Relaxed structures from a DFT study of CH3C(C)NC adsorbed on Co/Si-terminated CoSi(100)

They can include metastable forms and reference structures, such as a clean host or a free molecule. Learned potentials proposed many of the starting structures, and made any amorphous part.

A slab (C4Co48H3NSi48), relaxed in rev-vdW-DF2 with the first 48 atoms held:
104
Lattice="12.4992 0 0 -3.1248 9.3744 0 0 0 25" pbc="T T F"
Co 0 2.219 6
Co 6.25 2.219 6
Co 3.125 5.344 6
Co 9.374 5.344 6
Co 0 8.469 6
Co 6.25 8.469 6
Si 0.983 0 6.055
Si 7.232 0 6.055
Si 4.107 3.125 6.055
Si 10.357 3.125 6.055
Si 0.983 6.25 6.055
Si 7.232 6.25 6.055
Si 4.687 0.58 6.874
Si 10.937 0.58 6.874
Co 2.468 1.562 6.929
Co 8.718 1.562 6.929
Si 1.562 3.704 6.874
Si 7.812 3.704 6.874
Co -0.657 4.687 6.929
Co 5.593 4.687 6.929
Si -1.562 6.829 6.874
Si 4.687 6.829 6.874
Co 2.468 7.812 6.929
Co 8.718 7.812 6.929
Co 4.687 2.468 8.21
Co 10.937 2.468 8.21
Co 1.562 5.593 8.21
Co 7.812 5.593 8.21
Co -1.562 8.718 8.21
Co 4.687 8.718 8.21
Si 0.58 1.562 8.264
Si 6.829 1.562 8.264
Si 3.704 4.687 8.264
Si 9.954 4.687 8.264
Si 0.58 7.812 8.264
Si 6.829 7.812 8.264
Co 5.344 0 9.139
Co 11.594 0 9.139
Si 3.125 0.983 9.084
Si 9.374 0.983 9.084
Co 2.219 3.125 9.139
Co 8.469 3.125 9.139
Si 0 4.107 9.084
Si 6.25 4.107 9.084
Co -0.906 6.25 9.139
Co 5.344 6.25 9.139
Si 3.125 7.232 9.084
Si 9.374 7.232 9.084
Co 0.012 2.225 10.431
Co 6.268 2.212 10.427
Co 3.121 5.34 10.447
Co 9.381 5.334 10.421
Co 0.002 8.461 10.408
Co 6.262 8.464 10.423
Si 0.979 0.005 10.476
Si 7.237 0.006 10.495
Si 4.113 3.116 10.492
Si 10.357 3.127 10.5
Si 0.98 6.228 10.502
Si 7.235 6.247 10.493
Si 4.71 0.572 11.303
Si 10.938 0.57 11.305
Co 2.485 1.549 11.288
Co 8.735 1.539 11.319
Si 1.565 3.712 11.322
Si 7.821 3.689 11.307
Co 5.617 4.648 11.307
Si -1.579 6.816 11.299
Si 4.711 6.819 11.287
Co 2.489 7.793 11.323
Co 8.73 7.79 11.305
Co -0.634 4.661 11.364
Co 4.743 2.445 12.617
Co 10.967 2.477 12.627
Co 7.866 5.619 12.612
Co 4.726 8.731 12.614
Co -1.528 8.771 12.599
Co 1.604 5.634 12.732
Si 0.56 7.865 12.652
Si 0.623 1.521 12.835
Si 3.773 4.642 12.826
Si 9.981 4.7 12.827
Si 6.854 1.506 12.896
Si 6.863 7.804 12.859
Co 2.244 3.07 13.406
Co 8.458 3.078 13.412
Co 5.361 6.186 13.387
Co -0.896 6.303 13.447
Si 3.273 7.133 13.445
Co 8.454 9.326 13.417
Si 9.453 0.941 13.48
Si 3.18 0.966 13.464
Si 0.064 3.876 13.504
Si 6.357 4.055 13.468
Si 9.467 7.223 13.476
Co 2.159 9.196 13.562
C 0.567 5.412 14.378
C 1.644 8.241 15.001
C 0.279 6.245 15.473
N 1.01 7.426 15.643
H -1.112 4.918 16.436
C -0.506 5.8 16.676
H -1.168 6.605 17.027
H 0.178 5.545 17.503

A slab (C4Co48H3NSi48), relaxed in rev-vdW-DF2 with the first 48 atoms held:
104
Lattice="12.4992 0 0 -3.1248 9.3744 0 0 0 25" pbc="T T F"
Co 0 2.219 6
Co 6.25 2.219 6
Co 3.125 5.344 6
Co 9.374 5.344 6
Co 0 8.469 6
Co 6.25 8.469 6
Si 0.983 0 6.055
Si 7.232 0 6.055
Si 4.107 3.125 6.055
Si 10.357 3.125 6.055
Si 0.983 6.25 6.055
Si 7.232 6.25 6.055
Si 4.687 0.58 6.874
Si 10.937 0.58 6.874
Co 2.468 1.562 6.929
Co 8.718 1.562 6.929
Si 1.562 3.704 6.874
Si 7.812 3.704 6.874
Co -0.657 4.687 6.929
Co 5.593 4.687 6.929
Si -1.562 6.829 6.874
Si 4.687 6.829 6.874
Co 2.468 7.812 6.929
Co 8.718 7.812 6.929
Co 4.687 2.468 8.21
Co 10.937 2.468 8.21
Co 1.562 5.593 8.21
Co 7.812 5.593 8.21
Co -1.562 8.718 8.21
Co 4.687 8.718 8.21
Si 0.58 1.562 8.264
Si 6.829 1.562 8.264
Si 3.704 4.687 8.264
Si 9.954 4.687 8.264
Si 0.58 7.812 8.264
Si 6.829 7.812 8.264
Co 5.344 0 9.139
Co 11.594 0 9.139
Si 3.125 0.983 9.084
Si 9.374 0.983 9.084
Co 2.219 3.125 9.139
Co 8.469 3.125 9.139
Si 0 4.107 9.084
Si 6.25 4.107 9.084
Co -0.906 6.25 9.139
Co 5.344 6.25 9.139
Si 3.125 7.232 9.084
Si 9.374 7.232 9.084
Co 0.003 2.219 10.417
Co 6.274 2.217 10.421
Co 3.119 5.333 10.416
Co 9.389 5.339 10.435
Co 0.003 8.472 10.431
Co 6.26 8.464 10.425
Si 0.979 0.009 10.498
Si 4.118 3.111 10.465
Si 10.36 3.13 10.51
Si 0.97 6.236 10.514
Si 7.237 6.259 10.491
Si 4.111 9.37 10.492
Si 4.692 0.567 11.3
Si 10.941 0.563 11.307
Co 8.745 1.53 11.318
Co 2.473 1.564 11.331
Si 1.542 3.699 11.304
Si 7.829 3.693 11.3
Co 5.629 4.683 11.299
Si -1.568 6.839 11.297
Si 4.698 6.816 11.307
Co 2.467 7.778 11.297
Co 8.723 7.792 11.315
Co -0.62 4.666 11.355
Co 4.753 2.48 12.58
Co 10.976 2.474 12.641
Si 3.768 4.625 12.641
Co 7.817 5.618 12.622
Co 4.718 8.692 12.609
Co -1.531 8.77 12.621
Co 1.642 5.578 12.746
Si 6.878 1.524 12.846
Si 9.935 4.712 12.848
Si 0.592 7.835 12.833
Si 0.619 1.558 12.853
Si 6.833 7.759 12.905
Co 8.466 3.065 13.401
Co -0.963 6.261 13.386
Si 3.145 7.234 13.447
Co 2.21 9.337 13.411
Co 8.441 9.33 13.417
Si 9.456 0.92 13.477
Si 3.232 0.962 13.499
Co 2.31 3.077 13.452
Si 6.362 4.011 13.466
Si 9.439 7.224 13.476
Si -0.183 4.072 13.582
Co 5.254 6.062 13.588
C 1.398 4.527 14.388
C 4.311 5.473 14.994
C 2.274 4.146 15.428
N 3.461 4.877 15.628
H 0.954 2.73 16.367
C 1.842 3.325 16.613
H 2.65 2.651 16.933
H 1.601 3.988 17.462

A slab (C4Co48H3NSi48), relaxed in rev-vdW-DF2 with the first 48 atoms held:
104
Lattice="12.4992 0 0 -3.1248 9.3744 0 0 0 25" pbc="T T F"
Co 0 2.219 6
Co 6.25 2.219 6
Co 3.125 5.344 6
Co 9.374 5.344 6
Co 0 8.469 6
Co 6.25 8.469 6
Si 0.983 0 6.055
Si 7.232 0 6.055
Si 4.107 3.125 6.055
Si 10.357 3.125 6.055
Si 0.983 6.25 6.055
Si 7.232 6.25 6.055
Si 4.687 0.58 6.874
Si 10.937 0.58 6.874
Co 2.468 1.562 6.929
Co 8.718 1.562 6.929
Si 1.562 3.704 6.874
Si 7.812 3.704 6.874
Co -0.657 4.687 6.929
Co 5.593 4.687 6.929
Si -1.562 6.829 6.874
Si 4.687 6.829 6.874
Co 2.468 7.812 6.929
Co 8.718 7.812 6.929
Co 4.687 2.468 8.21
Co 10.937 2.468 8.21
Co 1.562 5.593 8.21
Co 7.812 5.593 8.21
Co -1.562 8.718 8.21
Co 4.687 8.718 8.21
Si 0.58 1.562 8.264
Si 6.829 1.562 8.264
Si 3.704 4.687 8.264
Si 9.954 4.687 8.264
Si 0.58 7.812 8.264
Si 6.829 7.812 8.264
Co 5.344 0 9.139
Co 11.594 0 9.139
Si 3.125 0.983 9.084
Si 9.374 0.983 9.084
Co 2.219 3.125 9.139
Co 8.469 3.125 9.139
Si 0 4.107 9.084
Si 6.25 4.107 9.084
Co -0.906 6.25 9.139
Co 5.344 6.25 9.139
Si 3.125 7.232 9.084
Si 9.374 7.232 9.084
Co 0.003 2.21 10.419
Co 6.267 2.222 10.417
Co 9.385 5.343 10.426
Co 0.014 8.47 10.433
Co 6.258 8.461 10.424
Si 7.241 0.008 10.473
Si 4.114 3.12 10.463
Si 10.358 3.127 10.491
Co 3.139 5.34 10.454
Si 7.23 6.248 10.489
Si 0.99 6.253 10.512
Si -2.143 9.364 10.491
Si 4.69 0.584 11.277
Si 10.934 0.565 11.301
Co 2.461 1.551 11.326
Co 8.742 1.551 11.299
Si 1.565 3.686 11.302
Si 7.819 3.704 11.299
Co -0.639 4.663 11.3
Co 5.603 4.665 11.314
Si -1.554 6.817 11.305
Si 4.686 6.824 11.341
Co 2.486 7.8 11.325
Co 8.731 7.782 11.309
Co 4.73 2.498 12.584
Co 10.989 2.493 12.619
Co 1.613 5.554 12.638
Co 7.848 5.614 12.609
Co -1.523 8.722 12.618
Co 4.768 8.8 12.59
Si 0.571 1.495 12.808
Si 6.871 1.599 12.834
Si 3.715 4.579 12.776
Si 9.983 4.691 12.845
Si 6.846 7.776 12.826
Si 0.632 7.795 12.882
Co 5.306 0.08 13.41
Co 8.479 3.09 13.399
Co -0.907 6.2 13.418
Co 8.438 9.305 13.411
Si 3.207 0.883 13.45
Si 9.471 0.963 13.477
Co 2.225 2.922 13.511
Si 0.045 4.069 13.451
Si 6.364 4.057 13.489
Co 5.371 6.17 13.461
Si 9.467 7.183 13.469
Si 3.219 7.541 13.521
C 3.445 5.875 14.211
C 2.525 3.464 15.112
C 3.33 5.541 15.586
N 2.939 4.276 15.947
H 4.001 7.442 16.356
C 3.504 6.526 16.697
H 2.517 6.795 17.115
H 4.085 6.075 17.514

A slab (C4Co48H3NSi48), relaxed in rev-vdW-DF2 with the first 48 atoms held:
104
Lattice="12.4992 0 0 -3.1248 9.3744 0 0 0 25" pbc="T T F"
Co 0 2.219 6
Co 6.25 2.219 6
Co 3.125 5.344 6
Co 9.374 5.344 6
Co 0 8.469 6
Co 6.25 8.469 6
Si 0.983 0 6.055
Si 7.232 0 6.055
Si 4.107 3.125 6.055
Si 10.357 3.125 6.055
Si 0.983 6.25 6.055
Si 7.232 6.25 6.055
Si 4.687 0.58 6.874
Si 10.937 0.58 6.874
Co 2.468 1.562 6.929
Co 8.718 1.562 6.929
Si 1.562 3.704 6.874
Si 7.812 3.704 6.874
Co -0.657 4.687 6.929
Co 5.593 4.687 6.929
Si -1.562 6.829 6.874
Si 4.687 6.829 6.874
Co 2.468 7.812 6.929
Co 8.718 7.812 6.929
Co 4.687 2.468 8.21
Co 10.937 2.468 8.21
Co 1.562 5.593 8.21
Co 7.812 5.593 8.21
Co -1.562 8.718 8.21
Co 4.687 8.718 8.21
Si 0.58 1.562 8.264
Si 6.829 1.562 8.264
Si 3.704 4.687 8.264
Si 9.954 4.687 8.264
Si 0.58 7.812 8.264
Si 6.829 7.812 8.264
Co 5.344 0 9.139
Co 11.594 0 9.139
Si 3.125 0.983 9.084
Si 9.374 0.983 9.084
Co 2.219 3.125 9.139
Co 8.469 3.125 9.139
Si 0 4.107 9.084
Si 6.25 4.107 9.084
Co -0.906 6.25 9.139
Co 5.344 6.25 9.139
Si 3.125 7.232 9.084
Si 9.374 7.232 9.084
Co 0.017 2.219 10.43
Co 6.269 2.209 10.414
Co 9.381 5.338 10.424
Co 3.135 5.354 10.423
Co 0.019 8.476 10.418
Co 6.265 8.463 10.423
Si 0.985 0.006 10.492
Si 7.239 0.002 10.49
Si 4.104 3.12 10.486
Si 10.36 3.124 10.498
Si 7.233 6.246 10.496
Si 0.986 6.256 10.484
Si 4.715 0.58 11.301
Si 10.945 0.57 11.302
Co 8.74 1.534 11.308
Si 1.556 3.703 11.317
Si 7.818 3.688 11.302
Co 5.604 4.649 11.307
Co -0.649 4.672 11.311
Si -1.562 6.818 11.297
Si 4.704 6.815 11.3
Co 2.473 7.818 11.348
Co 8.736 7.787 11.309
Co 2.469 1.564 11.358
Co 4.706 2.47 12.586
Co 10.999 2.494 12.619
Co 1.598 5.612 12.598
Co 7.851 5.606 12.614
Co -1.513 8.725 12.596
Co 4.738 8.725 12.598
Si 3.711 4.675 12.792
Si 0.612 7.759 12.826
Si 6.853 1.525 12.852
Si 0.614 1.575 12.852
Si 9.978 4.67 12.851
Si 6.86 7.789 12.851
Si 3.205 0.81 13.449
Co 8.457 3.062 13.402
Co -0.935 6.215 13.421
Co 5.339 6.171 13.406
Co 8.464 9.329 13.397
Si 9.475 0.944 13.468
Si 6.345 4.035 13.458
Si 0.049 4.132 13.519
Si 3.245 7.153 13.485
Si 9.458 7.204 13.472
Co 2.139 3.203 13.608
Co 2.273 9.248 13.551
C 2.733 1.902 14.842
C 5.021 0.369 15.199
C 3.404 1.869 16.041
N 4.485 0.958 16.125
H 2.306 3.385 17.064
C 3.188 2.753 17.22
H 4.067 3.401 17.384
H 3.055 2.158 18.137

A slab (C4Co48H3NSi48), relaxed in rev-vdW-DF2 with the first 48 atoms held:
104
Lattice="12.4992 0 0 -3.1248 9.3744 0 0 0 25" pbc="T T F"
Co 0 2.219 6
Co 6.25 2.219 6
Co 3.125 5.344 6
Co 9.374 5.344 6
Co 0 8.469 6
Co 6.25 8.469 6
Si 0.983 0 6.055
Si 7.232 0 6.055
Si 4.107 3.125 6.055
Si 10.357 3.125 6.055
Si 0.983 6.25 6.055
Si 7.232 6.25 6.055
Si 4.687 0.58 6.874
Si 10.937 0.58 6.874
Co 2.468 1.562 6.929
Co 8.718 1.562 6.929
Si 1.562 3.704 6.874
Si 7.812 3.704 6.874
Co -0.657 4.687 6.929
Co 5.593 4.687 6.929
Si -1.562 6.829 6.874
Si 4.687 6.829 6.874
Co 2.468 7.812 6.929
Co 8.718 7.812 6.929
Co 4.687 2.468 8.21
Co 10.937 2.468 8.21
Co 1.562 5.593 8.21
Co 7.812 5.593 8.21
Co -1.562 8.718 8.21
Co 4.687 8.718 8.21
Si 0.58 1.562 8.264
Si 6.829 1.562 8.264
Si 3.704 4.687 8.264
Si 9.954 4.687 8.264
Si 0.58 7.812 8.264
Si 6.829 7.812 8.264
Co 5.344 0 9.139
Co 11.594 0 9.139
Si 3.125 0.983 9.084
Si 9.374 0.983 9.084
Co 2.219 3.125 9.139
Co 8.469 3.125 9.139
Si 0 4.107 9.084
Si 6.25 4.107 9.084
Co -0.906 6.25 9.139
Co 5.344 6.25 9.139
Si 3.125 7.232 9.084
Si 9.374 7.232 9.084
Co 0.01 2.211 10.429
Co 6.259 2.218 10.427
Co 3.134 5.344 10.424
Co 9.389 5.333 10.421
Co 0.02 8.464 10.421
Co 6.263 8.485 10.42
Si 7.236 0.015 10.506
Si 4.107 3.128 10.487
Si 10.358 3.112 10.51
Si 0.983 6.25 10.494
Si 7.234 6.26 10.479
Si -2.139 9.37 10.485
Si 10.952 0.533 11.334
Si 4.69 0.573 11.304
Co 2.493 1.537 11.3
Si 1.567 3.694 11.304
Si 7.806 3.721 11.296
Co -0.642 4.649 11.317
Co 5.59 4.682 11.294
Si -1.551 6.808 11.299
Si 4.69 6.835 11.299
Co 2.493 7.796 11.309
Co 8.744 7.777 11.304
Co 8.717 1.584 11.374
Co 10.97 2.413 12.624
Co 4.719 2.508 12.613
Co 1.601 5.612 12.607
Co 7.84 5.622 12.586
Co -1.504 8.726 12.587
Co 4.74 8.748 12.636
Si 0.637 1.529 12.807
Si 6.816 1.587 12.846
Si 3.722 4.683 12.846
Si 0.614 7.795 12.848
Si 6.883 7.796 12.848
Si 9.973 4.668 12.855
Co 2.2 3.069 13.416
Co -0.908 6.183 13.4
Co 5.323 6.224 13.413
Co 2.201 9.335 13.41
Si 3.215 0.946 13.473
Si 0.088 4.06 13.481
Si 6.287 4.126 13.459
Si 3.208 7.205 13.471
Si 9.491 7.16 13.486
Co 8.572 9.251 13.474
Si 9.244 0.975 13.557
Co 8.414 3.155 13.559
C 10.703 0.834 14.702
C 9.036 2.979 15.189
C 10.794 1.621 15.841
N 9.813 2.603 16.059
H 0.061 0.706 16.621
C 11.882 1.533 16.855
H -0.044 2.478 16.872
H 11.465 1.397 17.865
